Relaxed structures from a DFT study of the Si vacancy at the C core of the Frank partial of vacancy type in SiC (P63mc)

They can include metastable forms and reference structures, such as a clean host or a free molecule. Learned potentials proposed many of the starting structures, and made any amorphous part.

The defect in the dipole's cell (C360Si359), relaxed in r2SCAN:
719
Lattice="15.9459 -19.0004 0.0069 16.0182 19.0004 0.1043 0 0 12.3107" pbc="T T T"
C 17.711 -11.616 0.037
C 15.943 -9.068 0.033
C 14.218 -6.496 0.032
Si 16 -5.93 0.05
C 10.751 -3.726 0.028
Si 5.285 3.047 0.029
C 5.334 4.957 0.042
Si 21.259 -10.868 0.056
C 21.258 -8.984 0.056
Si 19.479 -8.423 0.051
C 19.494 -6.538 0.062
Si 21.249 -5.86 0.068
C 16.058 -4.061 0.069
C 21.268 -3.995 0.082
Si 12.59 -3.357 0.052
Si 17.817 -3.435 0.083
C 17.897 -1.563 0.113
C 12.762 -1.534 0.084
Si 11.069 -0.898 0.067
Si 16.16 -0.937 0.103
Si 21.369 -0.909 0.131
C 11.085 0.897 0.084
C 16.129 0.929 0.126
Si 9.269 0.993 0.111
Si 14.391 1.543 0.109
C 8.955 2.826 0.067
C 14.282 3.403 0.098
C 19.483 3.426 0.128
Si 10.718 3.724 0.084
Si 21.239 3.995 0.132
Si 16.023 4.056 0.107
C 10.673 5.584 0.076
Si 7.096 5.757 0.06
C 16.002 5.931 0.096
C 21.267 5.855 0.102
Si 12.447 6.365 0.085
Si 17.764 6.578 0.1
C 7.122 7.66 0.059
C 12.465 8.245 0.078
C 17.768 8.473 0.089
Si 10.657 8.674 0.07
Si 15.992 9.086 0.084
Si 19.537 1.555 0.184
C 21.272 0.919 0.277
C 5.76 0.795 1.024
C 25.256 0.465 1.353
C 16.746 -16.733 1.536
C 13.221 -14.035 1.527
Si 15.017 -13.479 1.546
C 9.726 -11.104 1.527
Si 13.283 -10.825 1.547
C 7.949 -8.395 1.512
Si 11.527 -8.161 1.538
C 11.549 -6.285 1.542
C 6.194 -5.642 1.512
Si 7.998 -5.186 1.508
C 8.033 -3.223 1.499
C 2.697 -2.827 1.501
Si 4.571 -2.194 1.5
Si 24.237 -1.102 1.536
C 4.552 -0.127 1.509
Si 0.759 0.344 1.516
Si 27.178 0.532 1.501
C 6.138 2.274 1.535
C 18.59 -14.165 1.571
Si 20.374 -13.471 1.593
C 15.038 -11.564 1.56
C 20.39 -11.556 1.595
Si 18.599 -10.975 1.581
C 18.603 -9.081 1.586
C 13.276 -8.937 1.555
C 23.93 -8.748 1.6
Si 16.836 -8.45 1.577
Si 22.126 -8.298 1.598
C 16.86 -6.563 1.588
C 22.13 -6.432 1.605
Si 18.625 -5.931 1.601
Si 13.364 -5.846 1.569
Si 23.877 -5.708 1.598
C 18.666 -4.06 1.619
C 13.436 -3.998 1.59
C 23.856 -3.888 1.594
Si 15.214 -3.424 1.609
Si 20.413 -3.4 1.627
Si 9.87 -3.017 1.563
Si 25.508 -2.975 1.594
C 29.118 -2.93 1.584
C 15.315 -1.559 1.637
C 10.062 -1.176 1.618
Si 13.593 -0.929 1.631
C 30.875 -0.297 1.592
C 9.012 -0.049 1.641
C 13.574 0.914 1.649
Si 11.827 1.478 1.65
C 27.352 2.522 1.585
Si 2.612 2.919 1.554
Si 29.171 3.031 1.61
Si 7.978 3.25 1.594
C 11.659 3.296 1.628
Si 23.867 3.802 1.579
Si 13.395 3.977 1.635
C 7.995 5.181 1.597
C 23.924 5.646 1.595
C 13.36 5.83 1.626
C 18.633 5.937 1.642
Si 25.745 6.001 1.614
Si 9.758 6.074 1.611
Si 15.116 6.535 1.632
Si 20.408 6.515 1.638
C 9.792 7.965 1.607
Si 7.98 8.373 1.599
C 15.121 8.423 1.623
C 20.415 8.398 1.625
Si 23.99 8.719 1.617
Si 13.327 8.938 1.616
Si 18.657 9.092 1.625
C 13.324 10.84 1.605
C 18.654 10.996 1.617
Si 11.516 11.295 1.598
Si 22.218 11.434 1.62
Si 16.874 11.654 1.611
C 11.506 13.212 1.591
C 16.872 13.585 1.602
Si 13.229 14.091 1.59
Si 18.682 14.223 1.608
Si 14.98 16.764 1.59
C 20.505 -1.54 1.663
Si 18.748 -0.934 1.659
C 18.695 0.931 1.711
Si 16.957 1.563 1.673
C 16.886 3.439 1.65
C 22.082 3.363 1.676
Si 18.633 4.06 1.661
Si 22.163 1.519 1.856
Si 24.472 1.276 2.836
C 14.019 -16.686 3.046
Si 8.862 -7.874 3.045
C 8.867 -5.989 3.029
C 1.719 -0.295 3.042
Si 15.845 -16.083 3.072
C 15.895 -14.159 3.086
Si 17.691 -13.532 3.107
Si 12.372 -13.299 3.066
C 17.71 -11.618 3.116
C 12.381 -11.388 3.082
Si 15.937 -10.961 3.103
Si 21.262 -10.87 3.133
Si 10.636 -10.58 3.069
C 15.944 -9.069 3.111
C 21.26 -8.986 3.134
C 10.612 -8.695 3.072
Si 14.188 -8.371 3.098
Si 19.481 -8.425 3.128
Si 24.804 -8.042 3.139
C 14.218 -6.497 3.108
C 19.495 -6.539 3.139
C 24.81 -6.17 3.136
Si 16.001 -5.931 3.127
Si 21.249 -5.86 3.145
Si 10.692 -5.601 3.075
Si 26.531 -5.269 3.136
Si 5.348 -4.914 3.053
C 16.057 -4.062 3.147
C 10.76 -3.74 3.092
Si 12.593 -3.361 3.129
Si 23.004 -3.313 3.131
C 26.503 -3.339 3.131
C 5.4 -2.938 3.068
Si 28.164 -2.332 3.116
C 23.165 -1.417 3.105
C 28.051 -0.269 3.066
Si 3.567 0.375 3.081
Si 29.943 0.361 3.118
C 3.528 2.288 3.106
C 8.931 2.808 3.147
Si 5.331 2.933 3.117
C 24.686 3.094 3.099
Si 26.532 3.324 3.13
C 5.355 4.895 3.113
Si 7.098 5.737 3.135
Si 23.066 6.329 3.143
C 7.123 7.649 3.134
Si 10.657 8.672 3.146
C 10.667 10.556 3.137
C 15.983 10.991 3.148
Si 14.182 11.556 3.142
C 14.162 13.5 3.131
Si 15.947 14.203 3.138
C 15.922 16.133 3.129
Si 17.753 16.783 3.142
C 21.268 -3.995 3.159
Si 17.817 -3.435 3.161
Si 7.266 -2.526 3.225
C 17.895 -1.563 3.192
C 12.754 -1.536 3.167
Si 11.056 -0.906 3.18
Si 16.156 -0.937 3.183
Si 21.369 -0.909 3.209
Si 9.209 0.95 3.206
C 11.047 0.888 3.202
C 16.125 0.929 3.207
Si 14.385 1.541 3.193
C 14.28 3.401 3.177
C 19.484 3.425 3.205
Si 10.702 3.714 3.16
Si 21.239 3.994 3.209
Si 16.021 4.055 3.186
C 26.591 5.245 3.152
C 10.667 5.579 3.154
C 16.001 5.93 3.174
C 21.267 5.854 3.179
Si 12.444 6.362 3.161
Si 17.763 6.577 3.177
C 12.464 8.243 3.154
C 23.072 8.201 3.153
C 17.768 8.472 3.165
Si 21.321 8.963 3.16
Si 15.992 9.085 3.16
C 21.312 10.854 3.154
Si 19.553 11.609 3.155
C 19.557 13.538 3.151
Si 19.537 1.555 3.262
C 21.273 0.919 3.354
C 25.257 0.464 4.431
C 16.751 -16.735 4.613
C 18.593 -14.171 4.648
C 13.221 -14.036 4.605
Si 15.017 -13.481 4.624
C 15.039 -11.565 4.638
C 9.728 -11.108 4.605
Si 13.284 -10.827 4.625
C 13.277 -8.939 4.632
C 7.953 -8.403 4.589
Si 11.527 -8.168 4.615
C 11.55 -6.291 4.619
Si 13.365 -5.849 4.647
C 6.186 -5.688 4.588
Si 8.024 -5.345 4.586
C 8.097 -3.525 4.58
Si 9.886 -3.103 4.646
C 2.636 -2.881 4.583
Si 4.462 -2.269 4.597
Si 24.237 -1.102 4.614
C 7.448 -0.935 4.612
C 4.408 -0.319 4.642
Si 0.766 0.341 4.579
Si 27.179 0.532 4.578
Si 2.62 2.911 4.636
Si 20.382 -13.487 4.658
C 20.394 -11.566 4.665
Si 18.602 -10.979 4.657
C 18.605 -9.084 4.663
C 23.93 -8.749 4.676
Si 16.837 -8.452 4.654
Si 22.126 -8.299 4.675
C 16.861 -6.565 4.666
C 22.13 -6.432 4.682
Si 18.625 -5.932 4.679
Si 23.877 -5.708 4.675
C 18.666 -4.06 4.697
C 13.436 -4.001 4.669
C 23.856 -3.888 4.671
Si 15.213 -3.425 4.688
Si 20.413 -3.4 4.704
Si 25.509 -2.975 4.671
C 29.117 -2.931 4.66
C 15.309 -1.559 4.718
C 20.506 -1.54 4.74
C 10.045 -1.264 4.706
Si 13.584 -0.931 4.714
Si 18.748 -0.934 4.736
C 30.879 -0.298 4.661
C 8.807 -0.246 4.719
C 13.562 0.913 4.733
Si 11.812 1.48 4.736
C 6.281 2.357 4.661
C 27.352 2.522 4.663
Si 29.171 3.03 4.688
Si 7.997 3.287 4.686
C 11.653 3.297 4.707
C 16.887 3.44 4.728
Si 23.867 3.801 4.656
Si 13.39 3.977 4.712
Si 18.633 4.06 4.739
C 8.012 5.201 4.68
C 23.923 5.645 4.672
C 13.357 5.83 4.703
C 18.633 5.936 4.719
Si 25.745 5.999 4.692
Si 9.761 6.081 4.69
Si 15.115 6.534 4.709
Si 20.408 6.514 4.715
C 9.795 7.969 4.685
Si 7.981 8.371 4.674
C 15.121 8.422 4.7
C 20.416 8.397 4.702
Si 23.991 8.713 4.694
Si 13.327 8.937 4.692
Si 18.657 9.088 4.702
C 13.324 10.839 4.681
C 18.651 10.99 4.693
Si 11.516 11.295 4.675
Si 22.205 11.408 4.697
Si 16.867 11.644 4.689
C 11.505 13.212 4.668
C 16.856 13.567 4.68
Si 13.228 14.089 4.667
Si 18.656 14.194 4.688
Si 14.978 16.762 4.664
C 18.697 0.931 4.788
Si 16.958 1.563 4.75
C 22.082 3.363 4.753
Si 22.164 1.519 4.933
Si 6.151 0.387 5.025
Si 24.473 1.276 5.913
Si 7.255 -2.585 5.984
C 14.022 -16.687 6.123
Si 15.849 -16.086 6.149
Si 12.371 -13.3 6.144
Si 10.638 -10.586 6.147
Si 8.867 -7.9 6.138
C 8.879 -6.032 6.128
Si 5.339 -4.941 6.125
C 5.378 -2.985 6.112
C 1.659 -0.31 6.131
C 28.054 -0.269 6.143
C 15.898 -14.161 6.164
Si 17.694 -13.535 6.184
C 17.712 -11.62 6.193
C 12.382 -11.391 6.16
Si 15.939 -10.962 6.18
Si 21.261 -10.873 6.209
C 15.945 -9.071 6.188
C 21.259 -8.987 6.211
C 10.618 -8.705 6.152
Si 14.189 -8.373 6.176
Si 19.481 -8.425 6.206
Si 24.804 -8.042 6.216
C 14.219 -6.498 6.187
C 19.495 -6.539 6.217
C 24.81 -6.17 6.214
Si 16.001 -5.932 6.205
Si 21.249 -5.86 6.222
Si 10.697 -5.623 6.163
Si 26.532 -5.269 6.213
C 16.058 -4.062 6.225
C 21.268 -3.995 6.236
C 10.771 -3.766 6.184
Si 12.594 -3.368 6.21
Si 17.817 -3.436 6.238
Si 23.004 -3.313 6.208
C 26.503 -3.34 6.209
Si 28.165 -2.333 6.194
C 12.736 -1.538 6.249
C 23.166 -1.417 6.182
Si 11.028 -0.921 6.25
Si 3.467 0.325 6.165
Si 29.949 0.36 6.195
C 3.542 2.269 6.174
C 8.944 2.812 6.231
Si 5.346 2.994 6.198
C 24.685 3.094 6.177
Si 26.531 3.324 6.207
Si 10.704 3.719 6.241
C 5.349 4.923 6.198
C 26.591 5.244 6.23
C 10.669 5.584 6.233
Si 7.103 5.749 6.214
Si 23.066 6.327 6.222
Si 12.444 6.363 6.239
C 7.124 7.655 6.213
C 12.465 8.244 6.233
C 23.073 8.198 6.232
C 17.768 8.471 6.243
Si 10.658 8.674 6.224
Si 21.321 8.957 6.241
Si 15.991 9.082 6.238
C 10.667 10.558 6.215
C 21.309 10.845 6.238
C 15.98 10.986 6.228
Si 14.18 11.553 6.22
Si 19.548 11.598 6.234
C 14.156 13.495 6.21
C 19.546 13.52 6.227
Si 15.938 14.194 6.216
C 15.903 16.123 6.21
Si 17.723 16.763 6.224
C 17.895 -1.563 6.269
Si 16.157 -0.937 6.26
Si 21.37 -0.909 6.286
Si 9.17 0.933 6.277
C 11.001 0.872 6.267
C 16.126 0.929 6.283
Si 14.387 1.542 6.267
Si 19.539 1.555 6.339
C 14.281 3.402 6.253
C 19.484 3.426 6.282
Si 21.239 3.994 6.287
Si 16.021 4.056 6.262
C 16.001 5.93 6.251
C 21.267 5.854 6.257
Si 17.763 6.577 6.255
C 21.275 0.919 6.432
Si 6.138 0.42 7.463
C 25.257 0.464 7.507
Si 8.012 -5.284 7.635
C 8.063 -3.414 7.579
C 16.754 -16.737 7.691
C 18.595 -14.174 7.724
C 13.22 -14.036 7.682
Si 15.017 -13.48 7.7
Si 20.381 -13.481 7.745
C 15.039 -11.565 7.715
C 20.392 -11.561 7.746
C 9.728 -11.108 7.684
Si 18.601 -10.976 7.734
Si 13.285 -10.828 7.703
C 18.604 -9.082 7.74
C 13.279 -8.941 7.711
Si 16.837 -8.451 7.732
C 7.949 -8.412 7.674
Si 11.53 -8.171 7.697
C 16.86 -6.564 7.744
C 11.555 -6.297 7.703
Si 13.367 -5.85 7.727
C 6.188 -5.681 7.664
C 13.44 -4.002 7.748
C 23.857 -3.888 7.749
Si 9.871 -3.09 7.713
Si 25.509 -2.975 7.749
C 2.638 -2.883 7.653
C 29.114 -2.933 7.74
Si 4.474 -2.275 7.657
Si 24.238 -1.103 7.691
C 4.39 -0.325 7.703
C 30.873 -0.3 7.748
Si 0.757 0.338 7.673
Si 27.179 0.532 7.655
C 27.351 2.522 7.74
Si 2.63 2.905 7.71
Si 23.866 3.801 7.735
C 11.504 13.212 7.747
Si 13.226 14.089 7.746
Si 14.973 16.76 7.747
C 23.93 -8.747 7.754
Si 22.126 -8.298 7.752
C 22.13 -6.431 7.759
Si 18.625 -5.932 7.756
Si 23.877 -5.708 7.753
C 18.666 -4.06 7.774
Si 15.215 -3.425 7.765
Si 20.413 -3.4 7.781
C 15.309 -1.559 7.792
C 20.507 -1.54 7.817
C 10.024 -1.253 7.801
Si 13.584 -0.931 7.786
Si 18.749 -0.934 7.813
C 13.558 0.914 7.798
Si 11.807 1.48 7.793
Si 16.962 1.564 7.825
C 6.275 2.39 7.753
Si 29.17 3.029 7.765
Si 8 3.296 7.763
C 11.656 3.298 7.779
C 16.888 3.44 7.804
C 22.081 3.363 7.831
Si 13.393 3.978 7.788
Si 18.633 4.06 7.816
C 8.014 5.208 7.759
C 23.923 5.646 7.751
C 13.359 5.831 7.781
C 18.633 5.936 7.797
Si 25.745 5.998 7.771
Si 9.762 6.087 7.768
Si 15.116 6.535 7.787
Si 20.408 6.513 7.794
C 9.795 7.973 7.763
Si 7.981 8.375 7.753
C 15.122 8.422 7.779
C 20.416 8.395 7.784
Si 23.99 8.709 7.777
Si 13.328 8.937 7.771
Si 18.656 9.087 7.782
C 13.324 10.839 7.761
C 18.649 10.987 7.775
Si 11.516 11.295 7.754
Si 22.21 11.411 7.776
Si 16.866 11.642 7.767
C 16.854 13.565 7.758
Si 18.654 14.191 7.763
C 8.785 -0.251 7.875
C 18.699 0.931 7.864
Si 22.164 1.519 8.012
C 7.435 -0.763 8.132
Si 7.234 -2.498 9.022
Si 24.473 1.276 8.991
C 14.017 -16.686 9.199
Si 15.842 -16.083 9.222
C 15.894 -14.159 9.239
Si 12.371 -13.299 9.222
C 12.381 -11.389 9.238
Si 10.636 -10.581 9.226
C 10.612 -8.696 9.231
Si 8.861 -7.877 9.209
C 8.867 -5.994 9.191
Si 10.693 -5.611 9.237
Si 5.343 -4.921 9.198
C 5.381 -2.96 9.182
C 1.694 -0.302 9.216
C 28.049 -0.269 9.222
Si 17.689 -13.529 9.256
C 17.709 -11.615 9.268
Si 15.937 -10.96 9.257
Si 21.26 -10.866 9.286
C 15.943 -9.069 9.266
C 21.259 -8.982 9.288
Si 14.188 -8.372 9.255
Si 19.48 -8.423 9.283
Si 24.804 -8.041 9.294
C 14.219 -6.498 9.267
C 19.494 -6.538 9.294
C 24.809 -6.169 9.292
Si 16.001 -5.931 9.283
Si 21.249 -5.86 9.3
Si 26.531 -5.269 9.292
C 16.058 -4.062 9.303
C 21.268 -3.995 9.314
C 10.765 -3.755 9.254
Si 12.592 -3.363 9.284
Si 17.817 -3.435 9.316
Si 23.004 -3.313 9.286
C 26.502 -3.34 9.288
Si 28.163 -2.333 9.273
C 17.897 -1.563 9.345
C 12.744 -1.535 9.323
C 23.166 -1.417 9.26
Si 11.043 -0.908 9.319
Si 16.16 -0.937 9.334
Si 3.539 0.342 9.255
Si 29.94 0.36 9.274
C 11.038 0.887 9.341
Si 14.392 1.544 9.334
C 3.548 2.275 9.254
C 8.947 2.832 9.315
Si 5.355 2.963 9.29
C 24.685 3.094 9.255
Si 26.531 3.324 9.285
C 14.284 3.404 9.328
Si 10.713 3.728 9.317
Si 16.023 4.057 9.339
C 5.351 4.916 9.283
C 26.591 5.244 9.308
C 10.672 5.589 9.31
Si 7.099 5.753 9.293
C 16.002 5.931 9.329
C 21.267 5.854 9.336
Si 23.066 6.329 9.302
Si 12.447 6.366 9.317
Si 17.764 6.578 9.333
C 7.122 7.659 9.291
C 12.466 8.246 9.311
C 23.073 8.2 9.315
C 17.768 8.472 9.323
Si 10.658 8.676 9.302
Si 21.321 8.961 9.321
Si 15.992 9.083 9.317
C 10.667 10.559 9.293
C 21.311 10.851 9.317
C 15.981 10.988 9.308
Si 14.181 11.554 9.299
Si 19.551 11.604 9.312
C 14.158 13.497 9.288
C 19.552 13.529 9.303
Si 15.941 14.198 9.294
C 15.911 16.127 9.288
Si 17.737 16.772 9.3
Si 21.37 -0.909 9.364
C 16.13 0.929 9.355
Si 9.225 0.985 9.392
Si 19.539 1.555 9.417
C 19.484 3.426 9.36
Si 21.239 3.994 9.365
C 21.274 0.919 9.51
C 8.065 -3.383 10.632
C 25.256 0.465 10.586
C 6.189 -5.662 10.74
Si 8.008 -5.253 10.707
C 2.655 -2.868 10.732
Si 4.494 -2.246 10.736
Si 0.752 0.343 10.736
Si 27.178 0.532 10.734
C 16.741 -16.732 10.76
C 18.587 -14.16 10.794
C 13.22 -14.035 10.76
Si 15.017 -13.479 10.778
Si 20.371 -13.463 10.81
C 15.038 -11.563 10.793
C 20.389 -11.55 10.82
C 9.727 -11.104 10.762
Si 18.598 -10.972 10.811
Si 13.283 -10.825 10.781
C 18.602 -9.079 10.818
C 13.275 -8.937 10.789
C 23.93 -8.746 10.832
C 7.952 -8.389 10.752
Si 16.836 -8.449 10.81
Si 22.125 -8.297 10.83
Si 11.524 -8.162 10.775
C 16.861 -6.563 10.822
C 22.129 -6.431 10.838
C 11.545 -6.285 10.783
Si 18.625 -5.931 10.834
Si 13.362 -5.847 10.804
Si 23.877 -5.708 10.831
C 13.434 -3.999 10.825
C 23.856 -3.888 10.827
Si 15.213 -3.424 10.843
Si 9.874 -3.067 10.778
Si 25.508 -2.975 10.827
C 29.117 -2.931 10.819
Si 24.237 -1.102 10.769
C 4.436 -0.292 10.819
C 30.871 -0.298 10.821
C 27.352 2.522 10.818
Si 2.605 2.924 10.771
Si 29.17 3.03 10.843
Si 7.999 3.313 10.849
Si 23.867 3.801 10.812
C 8.012 5.217 10.838
C 23.924 5.646 10.829
Si 25.745 6.001 10.849
Si 9.763 6.088 10.846
C 9.795 7.973 10.841
Si 7.981 8.376 10.831
Si 13.328 8.938 10.849
C 13.324 10.84 10.839
Si 11.516 11.296 10.832
Si 16.869 11.647 10.845
C 11.505 13.212 10.825
C 16.861 13.572 10.836
Si 13.228 14.09 10.824
Si 18.664 14.203 10.84
Si 14.978 16.763 10.824
C 18.666 -4.06 10.852
Si 20.414 -3.4 10.859
C 15.317 -1.56 10.868
C 20.506 -1.54 10.895
C 10.044 -1.231 10.86
Si 13.596 -0.929 10.858
Si 18.749 -0.934 10.891
C 8.832 -0.195 10.918
C 13.584 0.915 10.871
C 18.696 0.931 10.942
Si 11.847 1.493 10.862
Si 16.959 1.563 10.903
C 6.279 2.403 10.857
C 11.665 3.306 10.854
C 16.887 3.44 10.882
C 22.082 3.363 10.909
Si 13.4 3.983 10.865
Si 18.633 4.06 10.894
C 13.362 5.834 10.859
C 18.633 5.937 10.876
Si 15.118 6.537 10.865
Si 20.408 6.515 10.873
C 15.122 8.424 10.857
C 20.416 8.399 10.862
Si 23.992 8.722 10.855
Si 18.657 9.091 10.861
C 18.653 10.994 10.853
Si 22.212 11.427 10.853
Si 22.163 1.519 11.09
C 7.492 -0.696 11.25
Si 6.085 0.524 11.416
Si 7.27 -2.492 12.091
Si 24.472 1.277 12.069
C 14.02 -16.685 12.278
Si 15.845 -16.083 12.302
C 15.896 -14.159 12.318
Si 17.691 -13.53 12.336
Si 12.371 -13.297 12.299
C 12.379 -11.386 12.316
Si 15.937 -10.96 12.336
Si 10.633 -10.574 12.303
C 10.606 -8.686 12.309
Si 14.188 -8.371 12.332
Si 8.855 -7.85 12.293
C 8.853 -5.946 12.283
Si 10.687 -5.588 12.319
Si 5.354 -4.905 12.277
C 5.416 -2.933 12.256
C 23.165 -1.417 12.338
C 1.663 -0.297 12.287
C 28.051 -0.269 12.3
Si 3.458 0.377 12.308
C 3.496 2.312 12.307
C 24.686 3.094 12.332
Si 24.804 -8.041 12.372
C 24.81 -6.17 12.37
Si 26.531 -5.269 12.37
Si 23.004 -3.313 12.364
C 26.502 -3.339 12.365
Si 28.164 -2.332 12.351
Si 29.945 0.362 12.352
Si 26.532 3.325 12.363
C 26.591 5.245 12.386
Si 23.066 6.331 12.378
C 23.072 8.203 12.388
Si 21.322 8.967 12.398
C 10.667 10.557 12.372
C 21.315 10.862 12.395
C 15.983 10.993 12.386
Si 14.182 11.556 12.377
Si 19.555 11.613 12.39
C 14.162 13.499 12.366
C 19.562 13.544 12.382
Si 15.947 14.203 12.372
C 15.92 16.131 12.367
Si 17.749 16.781 12.377
